Relaxed structures from a DFT study of the etch step (*N)2(*NH)SiF + CHF3(g) → (*N)2SiF2···*NH(CHF2) (CHF3 adding across the Si-N back bond (to *NH)) on β-Si3N4(0001) with 6.0 F and 6.0 NH per nm²

They can include metastable forms, forms that only their symmetry keeps from distorting, and reference structures, such as a clean host or a free molecule. Many lattices were held, and may come from another functional. Learned potentials proposed many of the starting structures, and made any amorphous part.

A slab (1 C, 12 F, 28 H, 60 N and 45 Si atoms), relaxed in r2SCAN+rVV10 with the first 60 atoms held:
146
Lattice="13.1581 0 0 -6.5791 11.3953 0 0 0 25" pbc="T T F"
H 10.907 0.976 6
H 6.859 1.361 6
H 1.971 1.461 6
H 4.328 4.775 6
H 0.28 5.159 6
H 8.55 5.26 6
H -2.251 8.573 6
H 6.859 8.958 6
H 1.971 9.058 6
H 4.546 1.866 6.36
H -0.657 2.727 6.36
H 9.269 3.005 6.359
H -2.033 5.664 6.36
H 5.922 6.525 6.36
H 2.689 6.803 6.359
H 4.546 9.463 6.36
H -0.657 10.323 6.36
H -3.89 10.602 6.359
N 8.772 0 7.197
Si 10.487 0.212 7.197
Si 7.731 1.379 7.197
Si 1.52 2.207 7.197
N -0.203 2.392 7.197
N 4.609 2.426 7.197
N 8.752 2.779 7.197
N 2.193 3.798 7.197
Si 3.908 4.011 7.197
Si 1.152 5.177 7.197
Si 8.099 6.006 7.197
N -1.97 6.225 7.197
N 6.376 6.191 7.197
N 2.173 6.577 7.197
N -4.386 7.597 7.197
Si -2.672 7.809 7.197
Si 7.731 8.975 7.197
Si 1.52 9.804 7.197
N -0.203 9.989 7.197
N 4.609 10.023 7.197
N -4.406 10.375 7.197
N 4.386 0 8.649
N 10.985 1.02 8.649
N 1.97 1.372 8.649
N 6.783 1.406 8.649
Si 5.059 1.591 8.649
Si -1.152 2.42 8.649
Si 9.251 3.586 8.649
N -2.193 3.799 8.649
N 4.406 4.818 8.649
N 0.203 5.205 8.649
N 8.549 5.171 8.649
Si -1.52 5.389 8.649
Si 5.427 6.218 8.649
Si 2.672 7.384 8.649
N 4.386 7.597 8.649
N -2.173 8.617 8.649
N 1.97 8.969 8.649
N 6.782 9.003 8.649
Si 5.059 9.188 8.649
Si -1.152 10.017 8.649
Si -3.908 11.183 8.649
Si 10.485 0.189 10.075
Si 7.744 1.371 10.078
N -0.231 2.354 10.147
N 4.61 2.432 10.083
N 8.773 2.777 10.1
N 2.188 3.777 10.08
Si 3.895 4.011 10.073
Si 1.166 5.159 10.081
Si 8.098 6.015 10.088
N -1.963 6.196 10.112
N 6.378 6.218 10.087
N 2.171 6.58 10.097
N -4.39 7.604 10.108
Si -2.672 7.793 10.09
Si 7.738 9.001 10.096
Si 1.494 9.799 10.089
N -0.228 9.983 10.104
N 4.625 10.015 10.102
N -4.41 10.41 10.108
N 2.198 11.382 10.09
Si 1.517 2.18 10.165
N 6.774 1.34 11.484
Si 5.078 1.621 11.539
N 4.372 4.904 11.46
N 0.219 5.108 11.528
N 8.587 5.179 11.523
Si 5.428 6.249 11.537
N -2.216 8.613 11.524
N 1.947 8.966 11.528
N 6.783 9.001 11.547
N 4.384 0.034 11.639
N 10.93 0.988 11.556
Si -1.185 2.348 11.598
Si 9.236 3.578 11.575
Si -1.493 5.369 11.578
Si 2.658 7.393 11.56
Si 5.064 9.207 11.581
Si -1.205 10.012 11.555
Si -3.916 11.22 11.59
N 1.941 1.394 11.657
N 10.982 3.76 11.735
N 4.378 7.624 11.674
Si 10.248 0.2 12.927
N 4.84 2.663 12.876
N 8.625 2.717 12.92
Si 3.971 4.106 12.909
Si 1.211 5.117 12.936
N 6.438 6.162 12.916
N -1.945 6.291 12.942
N 2.089 6.557 12.94
N -4.339 10.214 12.902
Si 7.636 1.342 12.951
N 2.3 3.819 12.971
Si 8.119 5.982 12.973
Si -2.696 7.813 12.973
Si 7.754 8.912 12.971
Si 1.428 9.746 12.963
N -0.243 9.876 12.957
N 4.5 10.105 12.953
N 2.022 11.333 13.04
N 8.772 7.547 13.132
N -0.181 2.19 13.188
Si 1.866 2.192 13.334
H 12.207 0.243 13.771
H 4.874 2.167 13.758
H -0.417 3.011 13.757
H 9.053 2.984 13.799
H -1.894 5.79 13.822
H 5.969 6.382 13.787
H 2.55 6.813 13.806
H 4.369 9.51 13.766
H -0.708 10.126 13.821
H -3.876 10.487 13.761
F 3.057 1.224 13.905
C -0.347 1.055 14.133
F 10.433 1.153 14.201
F 6.715 1.304 14.25
F 0.214 4.986 14.182
F 4.357 4.969 14.197
F 8.592 5.142 14.243
F 6.774 8.956 14.232
F 0.862 0.424 14.287
F -2.256 8.614 14.28
F 1.979 8.984 14.254
F 1.497 2.6 14.901
F -0.701 1.491 15.339

A slab (1 C, 12 F, 28 H, 60 N and 45 Si atoms), relaxed in r2SCAN+rVV10 with the first 60 atoms held:
146
Lattice="13.1581 0 0 -6.5791 11.3953 0 0 0 25" pbc="T T F"
H 10.907 0.976 6
H 6.859 1.361 6
H 1.971 1.461 6
H 4.328 4.775 6
H 0.28 5.159 6
H 8.55 5.26 6
H -2.251 8.573 6
H 6.859 8.958 6
H 1.971 9.058 6
H 4.546 1.866 6.36
H -0.657 2.727 6.36
H 9.269 3.005 6.359
H -2.033 5.664 6.36
H 5.922 6.525 6.36
H 2.689 6.803 6.359
H 4.546 9.463 6.36
H -0.657 10.323 6.36
H -3.89 10.602 6.359
N 8.772 0 7.197
Si 10.487 0.212 7.197
Si 7.731 1.379 7.197
Si 1.52 2.207 7.197
N -0.203 2.392 7.197
N 4.609 2.426 7.197
N 8.752 2.779 7.197
N 2.193 3.798 7.197
Si 3.908 4.011 7.197
Si 1.152 5.177 7.197
Si 8.099 6.006 7.197
N -1.97 6.225 7.197
N 6.376 6.191 7.197
N 2.173 6.577 7.197
N -4.386 7.597 7.197
Si -2.672 7.809 7.197
Si 7.731 8.975 7.197
Si 1.52 9.804 7.197
N -0.203 9.989 7.197
N 4.609 10.023 7.197
N -4.406 10.375 7.197
N 4.386 0 8.649
N 10.985 1.02 8.649
N 1.97 1.372 8.649
N 6.783 1.406 8.649
Si 5.059 1.591 8.649
Si -1.152 2.42 8.649
Si 9.251 3.586 8.649
N -2.193 3.799 8.649
N 4.406 4.818 8.649
N 0.203 5.205 8.649
N 8.549 5.171 8.649
Si -1.52 5.389 8.649
Si 5.427 6.218 8.649
Si 2.672 7.384 8.649
N 4.386 7.597 8.649
N -2.173 8.617 8.649
N 1.97 8.969 8.649
N 6.782 9.003 8.649
Si 5.059 9.188 8.649
Si -1.152 10.017 8.649
Si -3.908 11.183 8.649
N 8.772 0 10.102
Si 10.488 0.202 10.09
Si 7.738 1.385 10.092
Si 1.51 2.212 10.089
N -0.218 2.385 10.104
N 4.62 2.416 10.103
N 8.756 2.793 10.103
N 2.193 3.799 10.101
Si 3.91 4.001 10.092
Si 1.161 5.184 10.092
Si 8.089 6.009 10.092
N -1.958 6.213 10.104
N 6.361 6.187 10.103
N 2.177 6.593 10.104
N -4.386 7.597 10.102
Si -2.67 7.798 10.092
Si 7.739 8.982 10.09
Si 1.509 9.808 10.092
N -0.219 9.984 10.104
N 4.623 10.014 10.104
N -4.404 10.392 10.104
N 10.949 1.029 11.532
N 1.996 1.399 11.532
N 6.789 1.37 11.533
N 4.371 4.831 11.533
N 0.215 5.169 11.535
N 8.577 5.195 11.533
N -2.21 8.625 11.535
N 1.996 8.997 11.535
N 6.793 8.968 11.532
Si 5.074 1.589 11.57
Si -1.159 2.404 11.573
Si 9.245 3.6 11.57
Si -1.501 5.386 11.57
Si 5.418 6.207 11.57
Si 2.666 7.403 11.57
Si 5.077 9.19 11.573
Si -1.165 10.002 11.57
Si -3.918 11.198 11.573
N -2.19 3.796 11.675
N 4.387 7.601 11.676
N -2.197 11.394 11.675
N -0.135 2.341 12.95
N 4.611 2.503 12.942
N 8.685 2.742 12.942
N 6.441 6.151 12.942
N -1.961 6.297 12.945
N 2.106 6.55 12.945
N -0.146 9.945 12.945
Si 10.451 0.234 12.973
Si 7.721 1.352 12.979
Si 1.556 2.228 12.972
Si 3.889 4.033 12.979
Si 1.15 5.156 12.979
Si 8.127 6.012 12.979
Si -2.689 7.822 12.979
Si 7.73 8.936 12.973
Si 1.539 9.813 12.979
N 4.62 10.108 12.95
N -4.484 10.343 12.95
N 2.196 3.807 13.125
N -4.381 7.591 13.126
N 2.185 11.394 13.126
H 4.641 1.982 13.812
H -0.589 2.633 13.81
H 9.12 3.029 13.812
H -1.926 5.777 13.815
H 5.976 6.387 13.812
H 2.539 6.84 13.815
H 4.598 9.571 13.812
H -0.613 10.175 13.815
H -4.01 10.594 13.812
F 10.905 1.094 14.24
F 2.077 1.407 14.238
F 6.758 8.899 14.239
F 6.762 1.327 14.253
F 4.349 4.874 14.253
F 0.189 5.124 14.252
F 8.627 5.193 14.253
F -2.235 8.669 14.253
F 2.047 8.998 14.253
H -0.005 0.025 14.662
C 0.013 0.014 15.752
F -0.084 1.26 16.242
F 5.569 10.69 16.238
F -5.423 10.871 16.205

A slab (1 C, 12 F, 28 H, 60 N and 45 Si atoms), relaxed in r2SCAN+rVV10 with the first 60 atoms held:
146
Lattice="13.1581 0 0 -6.5791 11.3953 0 0 0 25" pbc="T T F"
H 10.907 0.976 6
H 6.859 1.361 6
H 1.971 1.461 6
H 4.328 4.775 6
H 0.28 5.159 6
H 8.55 5.26 6
H -2.251 8.573 6
H 6.859 8.958 6
H 1.971 9.058 6
H 4.546 1.866 6.36
H -0.657 2.727 6.36
H 9.269 3.005 6.359
H -2.033 5.664 6.36
H 5.922 6.525 6.36
H 2.689 6.803 6.359
H 4.546 9.463 6.36
H -0.657 10.323 6.36
H -3.89 10.602 6.359
N 8.772 0 7.197
Si 10.487 0.212 7.197
Si 7.731 1.379 7.197
Si 1.52 2.207 7.197
N -0.203 2.392 7.197
N 4.609 2.426 7.197
N 8.752 2.779 7.197
N 2.193 3.798 7.197
Si 3.908 4.011 7.197
Si 1.152 5.177 7.197
Si 8.099 6.006 7.197
N -1.97 6.225 7.197
N 6.376 6.191 7.197
N 2.173 6.577 7.197
N -4.386 7.597 7.197
Si -2.672 7.809 7.197
Si 7.731 8.975 7.197
Si 1.52 9.804 7.197
N -0.203 9.989 7.197
N 4.609 10.023 7.197
N -4.406 10.375 7.197
N 4.386 0 8.649
N 10.985 1.02 8.649
N 1.97 1.372 8.649
N 6.783 1.406 8.649
Si 5.059 1.591 8.649
Si -1.152 2.42 8.649
Si 9.251 3.586 8.649
N -2.193 3.799 8.649
N 4.406 4.818 8.649
N 0.203 5.205 8.649
N 8.549 5.171 8.649
Si -1.52 5.389 8.649
Si 5.427 6.218 8.649
Si 2.672 7.384 8.649
N 4.386 7.597 8.649
N -2.173 8.617 8.649
N 1.97 8.969 8.649
N 6.782 9.003 8.649
Si 5.059 9.188 8.649
Si -1.152 10.017 8.649
Si -3.908 11.183 8.649
N 8.772 0.001 10.104
Si 10.489 0.202 10.091
Si 7.739 1.386 10.092
Si 1.509 2.211 10.092
N -0.218 2.387 10.102
N 4.622 2.416 10.104
N 8.754 2.795 10.103
N 2.193 3.799 10.103
Si 3.909 4 10.092
Si 1.159 5.184 10.092
Si 8.089 6.009 10.092
N -1.958 6.214 10.104
N 6.361 6.185 10.103
N 2.177 6.592 10.103
N -4.386 7.596 10.103
Si -2.669 7.798 10.092
Si 7.74 8.982 10.091
Si 1.51 9.809 10.091
N -0.218 9.985 10.104
N 4.62 10.013 10.103
N -4.402 10.39 10.104
N 10.951 1.028 11.536
N 1.994 1.399 11.536
N 6.794 1.373 11.537
N 4.37 4.826 11.535
N 0.215 5.174 11.537
N 8.572 5.197 11.536
N -2.207 8.623 11.537
N 1.996 8.997 11.535
N 6.793 8.967 11.534
Si 5.077 1.589 11.57
Si -1.162 2.409 11.568
Si 9.245 3.603 11.569
Si -1.502 5.387 11.571
Si 5.416 6.204 11.568
Si 2.666 7.402 11.568
Si 5.078 9.184 11.567
Si -1.164 10.002 11.57
Si -3.914 11.2 11.57
N 4.386 0 11.672
N -2.193 3.799 11.666
N 4.386 7.597 11.667
N -0.142 2.36 12.94
N 4.613 2.5 12.944
N 8.695 2.745 12.944
N 6.435 6.155 12.942
N -1.971 6.292 12.947
N 2.113 6.546 12.943
N -0.142 9.95 12.944
N 4.612 10.093 12.941
N -4.472 10.341 12.943
Si 10.466 0.224 12.976
Si 7.731 1.355 12.979
Si 1.543 2.221 12.979
Si 3.885 4.028 12.98
Si 1.151 5.154 12.981
Si 8.121 6.017 12.98
Si -2.693 7.821 12.981
Si 7.728 8.947 12.978
Si 1.544 9.816 12.979
N 8.773 0.001 13.131
N 2.193 3.8 13.132
N -4.386 7.596 13.131
H 4.637 1.975 13.811
H -0.592 2.662 13.797
H 9.141 3.038 13.806
H -1.955 5.759 13.81
H 5.966 6.384 13.811
H 2.548 6.835 13.811
H 4.649 9.572 13.81
H -0.611 10.176 13.813
H -4.04 10.634 13.813
F 10.928 1.044 14.27
F 6.777 1.333 14.26
F 2.044 1.401 14.254
F 4.348 4.868 14.256
F 0.197 5.141 14.259
F 8.604 5.199 14.26
F -2.232 8.664 14.257
F 6.769 8.927 14.255
F 2.042 9 14.258
F 10.893 3.754 15.209
F -0.516 2.765 16.041
C -1.779 3.125 16.305
H 10.768 2.252 16.538
F -1.77 4 17.31

A slab (1 C, 12 F, 28 H, 60 N and 45 Si atoms), relaxed in r2SCAN+rVV10 with the first 60 atoms held:
146
Lattice="13.1581 0 0 -6.5791 11.3953 0 0 0 25" pbc="T T F"
H 10.907 0.976 6
H 6.859 1.361 6
H 1.971 1.461 6
H 4.328 4.775 6
H 0.28 5.159 6
H 8.55 5.26 6
H -2.251 8.573 6
H 6.859 8.958 6
H 1.971 9.058 6
H 4.546 1.866 6.36
H -0.657 2.727 6.36
H 9.269 3.005 6.359
H -2.033 5.664 6.36
H 5.922 6.525 6.36
H 2.689 6.803 6.359
H 4.546 9.463 6.36
H -0.657 10.323 6.36
H -3.89 10.602 6.359
N 8.772 0 7.197
Si 10.487 0.212 7.197
Si 7.731 1.379 7.197
Si 1.52 2.207 7.197
N -0.203 2.392 7.197
N 4.609 2.426 7.197
N 8.752 2.779 7.197
N 2.193 3.798 7.197
Si 3.908 4.011 7.197
Si 1.152 5.177 7.197
Si 8.099 6.006 7.197
N -1.97 6.225 7.197
N 6.376 6.191 7.197
N 2.173 6.577 7.197
N -4.386 7.597 7.197
Si -2.672 7.809 7.197
Si 7.731 8.975 7.197
Si 1.52 9.804 7.197
N -0.203 9.989 7.197
N 4.609 10.023 7.197
N -4.406 10.375 7.197
N 4.386 0 8.649
N 10.985 1.02 8.649
N 1.97 1.372 8.649
N 6.783 1.406 8.649
Si 5.059 1.591 8.649
Si -1.152 2.42 8.649
Si 9.251 3.586 8.649
N -2.193 3.799 8.649
N 4.406 4.818 8.649
N 0.203 5.205 8.649
N 8.549 5.171 8.649
Si -1.52 5.389 8.649
Si 5.427 6.218 8.649
Si 2.672 7.384 8.649
N 4.386 7.597 8.649
N -2.173 8.617 8.649
N 1.97 8.969 8.649
N 6.782 9.003 8.649
Si 5.059 9.188 8.649
Si -1.152 10.017 8.649
Si -3.908 11.183 8.649
N 8.772 0 10.103
Si 10.488 0.202 10.09
Si 7.739 1.385 10.091
Si 1.51 2.211 10.091
N -0.218 2.387 10.103
N 4.622 2.417 10.103
N 8.755 2.794 10.104
N 2.193 3.799 10.102
Si 3.909 4.001 10.092
Si 1.16 5.184 10.092
Si 8.089 6.009 10.092
N -1.959 6.214 10.104
N 6.361 6.184 10.103
N 2.177 6.592 10.104
N -4.386 7.596 10.102
Si -2.67 7.799 10.092
Si 7.739 8.982 10.091
Si 1.51 9.808 10.092
N -0.218 9.985 10.104
N 4.62 10.013 10.104
N -4.402 10.39 10.104
N 10.948 1.031 11.534
N 1.997 1.4 11.533
N 6.792 1.37 11.534
N 4.37 4.828 11.535
N 0.214 5.17 11.535
N 8.576 5.197 11.535
N -2.21 8.627 11.535
N 1.996 8.995 11.535
N 6.792 8.965 11.534
Si 5.076 1.59 11.569
Si -1.159 2.407 11.571
Si 9.245 3.602 11.569
Si -1.502 5.387 11.57
Si 5.417 6.204 11.569
Si 2.665 7.4 11.57
Si 5.077 9.185 11.569
Si -1.164 10.004 11.569
Si -3.915 11.199 11.571
N 4.385 0.001 11.672
N -2.192 3.798 11.672
N 4.386 7.597 11.672
N -0.138 2.348 12.944
N 4.616 2.502 12.943
N 8.686 2.745 12.943
N 6.439 6.15 12.943
N -1.965 6.3 12.943
N 2.106 6.544 12.944
N -0.143 9.948 12.944
N 4.615 10.1 12.943
N -4.476 10.343 12.944
Si 10.46 0.228 12.972
Si 7.726 1.351 12.978
Si 1.549 2.218 12.979
Si 3.885 4.028 12.979
Si 1.148 5.149 12.98
Si 8.126 6.017 12.979
Si -2.693 7.827 12.98
Si 7.726 8.947 12.979
Si 1.542 9.814 12.979
N 8.77 -0.001 13.128
N 2.193 3.8 13.129
N -4.385 7.597 13.13
H 4.63 1.974 13.809
H -0.592 2.598 13.816
H 9.109 3.046 13.813
H -1.922 5.781 13.814
H 5.972 6.386 13.811
H 2.546 6.829 13.812
H 4.666 9.584 13.815
H -0.613 10.176 13.812
H -4.067 10.651 13.819
F 2.077 1.399 14.242
F 10.909 1.07 14.257
F 6.772 1.329 14.258
F 4.345 4.871 14.255
F 0.188 5.125 14.254
F 8.623 5.198 14.255
F -2.232 8.665 14.257
F 6.765 8.917 14.252
F 2.041 9 14.258
F 0.01 0.07 15.857
F -0.216 2.229 16.035
C -0.511 1.044 16.609
H 11.566 0.929 16.699
F 0.077 1.014 17.811

A slab (1 C, 12 F, 28 H, 60 N and 45 Si atoms), relaxed in r2SCAN+rVV10 with the first 60 atoms held:
146
Lattice="13.1581 0 0 -6.5791 11.3953 0 0 0 25" pbc="T T F"
H 10.907 0.976 6
H 6.859 1.361 6
H 1.971 1.461 6
H 4.328 4.775 6
H 0.28 5.159 6
H 8.55 5.26 6
H -2.251 8.573 6
H 6.859 8.958 6
H 1.971 9.058 6
H 4.546 1.866 6.36
H -0.657 2.727 6.36
H 9.269 3.005 6.359
H -2.033 5.664 6.36
H 5.922 6.525 6.36
H 2.689 6.803 6.359
H 4.546 9.463 6.36
H -0.657 10.323 6.36
H -3.89 10.602 6.359
N 8.772 0 7.197
Si 10.487 0.212 7.197
Si 7.731 1.379 7.197
Si 1.52 2.207 7.197
N -0.203 2.392 7.197
N 4.609 2.426 7.197
N 8.752 2.779 7.197
N 2.193 3.798 7.197
Si 3.908 4.011 7.197
Si 1.152 5.177 7.197
Si 8.099 6.006 7.197
N -1.97 6.225 7.197
N 6.376 6.191 7.197
N 2.173 6.577 7.197
N -4.386 7.597 7.197
Si -2.672 7.809 7.197
Si 7.731 8.975 7.197
Si 1.52 9.804 7.197
N -0.203 9.989 7.197
N 4.609 10.023 7.197
N -4.406 10.375 7.197
N 4.386 0 8.649
N 10.985 1.02 8.649
N 1.97 1.372 8.649
N 6.783 1.406 8.649
Si 5.059 1.591 8.649
Si -1.152 2.42 8.649
Si 9.251 3.586 8.649
N -2.193 3.799 8.649
N 4.406 4.818 8.649
N 0.203 5.205 8.649
N 8.549 5.171 8.649
Si -1.52 5.389 8.649
Si 5.427 6.218 8.649
Si 2.672 7.384 8.649
N 4.386 7.597 8.649
N -2.173 8.617 8.649
N 1.97 8.969 8.649
N 6.782 9.003 8.649
Si 5.059 9.188 8.649
Si -1.152 10.017 8.649
Si -3.908 11.183 8.649
N 8.772 0.001 10.104
Si 10.489 0.202 10.091
Si 7.739 1.386 10.092
Si 1.509 2.211 10.092
N -0.218 2.386 10.102
N 4.622 2.416 10.104
N 8.755 2.794 10.103
N 2.192 3.798 10.103
Si 3.909 4 10.092
Si 1.159 5.184 10.092
Si 8.089 6.009 10.092
N -1.958 6.214 10.103
N 6.361 6.185 10.103
N 2.177 6.592 10.103
N -4.385 7.597 10.103
Si -2.669 7.798 10.092
Si 7.74 8.982 10.091
Si 1.51 9.808 10.091
N -0.219 9.985 10.104
N 4.62 10.013 10.103
N -4.402 10.391 10.104
N 10.952 1.028 11.537
N 1.994 1.398 11.536
N 6.794 1.374 11.537
N 4.371 4.826 11.535
N 0.214 5.174 11.537
N 8.572 5.196 11.536
N -2.207 8.622 11.537
N 1.995 8.996 11.535
N 6.794 8.968 11.534
Si 5.077 1.589 11.57
Si -1.162 2.408 11.568
Si 9.245 3.603 11.568
Si -1.503 5.387 11.57
Si 5.416 6.204 11.568
Si 2.666 7.402 11.567
Si 5.078 9.183 11.566
Si -1.163 10.002 11.57
Si -3.914 11.2 11.57
N 4.386 0 11.672
N -2.193 3.799 11.665
N 4.386 7.597 11.666
N -0.142 2.36 12.94
N 4.612 2.5 12.944
N 8.696 2.744 12.944
N 6.435 6.155 12.942
N -1.971 6.292 12.946
N 2.113 6.546 12.942
N -0.141 9.95 12.944
N 4.612 10.092 12.941
N -4.471 10.341 12.943
Si 10.466 0.223 12.976
Si 7.732 1.354 12.979
Si 1.543 2.221 12.979
Si 3.884 4.028 12.979
Si 1.15 5.155 12.981
Si 8.121 6.017 12.98
Si -2.693 7.821 12.981
Si 7.728 8.947 12.979
Si 1.544 9.816 12.978
N 8.773 0 13.132
N 2.193 3.801 13.131
N -4.386 7.596 13.131
H 4.631 1.974 13.811
H -0.594 2.662 13.795
H 9.155 3.027 13.803
H -1.963 5.756 13.809
H 5.966 6.383 13.811
H 2.55 6.833 13.81
H 4.64 9.568 13.808
H -0.61 10.182 13.812
H -4.034 10.629 13.812
F 10.927 1.045 14.269
F 6.777 1.332 14.259
F 2.043 1.402 14.255
F 4.347 4.869 14.256
F 0.199 5.143 14.26
F 8.605 5.2 14.261
F -2.232 8.664 14.256
F 6.77 8.927 14.256
F 2.043 8.999 14.257
F 10.914 3.763 15.176
F -0.519 2.769 16.051
C -1.778 3.158 16.294
H 10.752 2.303 16.546
F -1.761 4.062 17.273

A slab (1 C, 12 F, 28 H, 60 N and 45 Si atoms), relaxed in r2SCAN+rVV10 with the first 60 atoms held:
146
Lattice="13.1581 0 0 -6.5791 11.3953 0 0 0 25" pbc="T T F"
H 10.907 0.976 6
H 6.859 1.361 6
H 1.971 1.461 6
H 4.328 4.775 6
H 0.28 5.159 6
H 8.55 5.26 6
H -2.251 8.573 6
H 6.859 8.958 6
H 1.971 9.058 6
H 4.546 1.866 6.36
H -0.657 2.727 6.36
H 9.268 3.005 6.359
H -2.033 5.664 6.36
H 5.922 6.525 6.36
H 2.69 6.803 6.359
H 4.546 9.463 6.36
H -0.657 10.323 6.36
H -3.89 10.602 6.359
N 8.772 0 7.197
Si 10.487 0.212 7.197
Si 7.731 1.378 7.197
Si 1.52 2.207 7.197
N -0.203 2.392 7.197
N 4.609 2.426 7.197
N 8.752 2.779 7.197
N 2.193 3.798 7.197
Si 3.908 4.011 7.197
Si 1.152 5.177 7.197
Si 8.099 6.006 7.197
N -1.97 6.225 7.197
N 6.376 6.19 7.197
N 2.173 6.577 7.197
N -4.386 7.597 7.197
Si -2.672 7.809 7.197
Si 7.731 8.975 7.197
Si 1.52 9.804 7.197
N -0.203 9.989 7.197
N 4.609 10.023 7.197
N -4.406 10.375 7.197
N 4.386 0 8.649
N 10.985 1.02 8.649
N 1.97 1.372 8.649
N 6.782 1.406 8.649
Si 5.059 1.591 8.649
Si -1.152 2.42 8.649
Si 9.251 3.586 8.649
N -2.193 3.798 8.649
N 4.406 4.818 8.649
N 0.203 5.205 8.649
N 8.549 5.171 8.649
Si -1.52 5.39 8.649
Si 5.427 6.218 8.649
Si 2.672 7.384 8.649
N 4.386 7.597 8.649
N -2.173 8.617 8.649
N 1.97 8.969 8.649
N 6.782 9.003 8.649
Si 5.059 9.188 8.649
Si -1.152 10.017 8.649
Si -3.908 11.183 8.649
Si 10.499 0.192 10.095
Si 7.744 1.375 10.083
Si 1.508 2.19 10.136
N -0.236 2.382 10.142
N 4.616 2.422 10.09
N 8.761 2.784 10.098
N 2.181 3.783 10.106
Si 3.898 4 10.089
Si 1.161 5.174 10.093
Si 8.083 6.008 10.091
N -1.954 6.225 10.094
N 6.36 6.175 10.101
N 2.179 6.58 10.093
N 8.769 7.593 10.099
Si -2.676 7.805 10.089
Si 7.745 8.985 10.091
Si 1.506 9.803 10.091
N -0.219 9.985 10.103
N 4.637 10.016 10.106
N -4.395 10.388 10.1
N 2.208 11.39 10.098
N 6.797 1.359 11.512
N 4.339 4.83 11.527
N 8.55 5.191 11.536
Si 2.702 7.403 11.534
N -2.216 8.62 11.53
N 1.977 8.968 11.523
N 6.814 8.983 11.543
N 4.391 0.022 11.642
N 10.97 0.99 11.593
N 1.939 1.369 11.593
Si 5.089 1.607 11.552
Si -1.249 2.41 11.555
Si 9.216 3.606 11.564
N 10.939 3.821 11.62
N 0.223 5.186 11.56
Si -1.509 5.417 11.558
Si 5.411 6.181 11.562
N 4.413 7.594 11.615
Si 5.102 9.169 11.559
Si -1.184 10.007 11.561
Si -3.904 11.192 11.572
N 4.722 2.558 12.911
N 8.709 2.706 12.929
H -0.224 3.722 12.887
N 6.418 6.137 12.944
N -1.995 6.292 12.934
N 2.232 6.54 12.918
N -0.188 9.91 12.944
N 4.58 10.031 12.936
N -4.34 10.258 12.93
Si 10.389 0.127 12.98
Si 7.712 1.333 12.961
Si 3.855 4.005 12.973
Si 1.243 5.194 12.98
Si 8.103 6.003 12.988
Si -2.712 7.828 12.981
Si 7.753 8.951 12.988
Si 1.489 9.764 12.966
N -0.252 2.723 13.079
N 2.153 3.743 13.137
N 8.757 7.573 13.138
N 2.128 11.341 13.058
Si 1.584 2.024 13.187
F 0.676 0.77 13.818
H 4.667 2.005 13.759
H 9.119 3.014 13.805
H -1.97 5.764 13.8
H 5.933 6.305 13.818
H 2.654 6.846 13.787
H 4.654 9.519 13.807
H -0.657 10.117 13.818
H -4.031 10.652 13.813
F 2.746 1.557 14.245
F 4.306 4.868 14.244
F 0.271 5.372 14.229
F 6.781 1.31 14.252
F 8.599 5.164 14.25
F -2.236 8.627 14.275
F 1.994 8.968 14.252
F 6.79 8.978 14.258
F 10.692 0.828 14.373
C -0.719 2.683 14.485
F -1.76 3.543 14.639
H -0.98 1.7 14.812
F 0.297 3.121 15.274
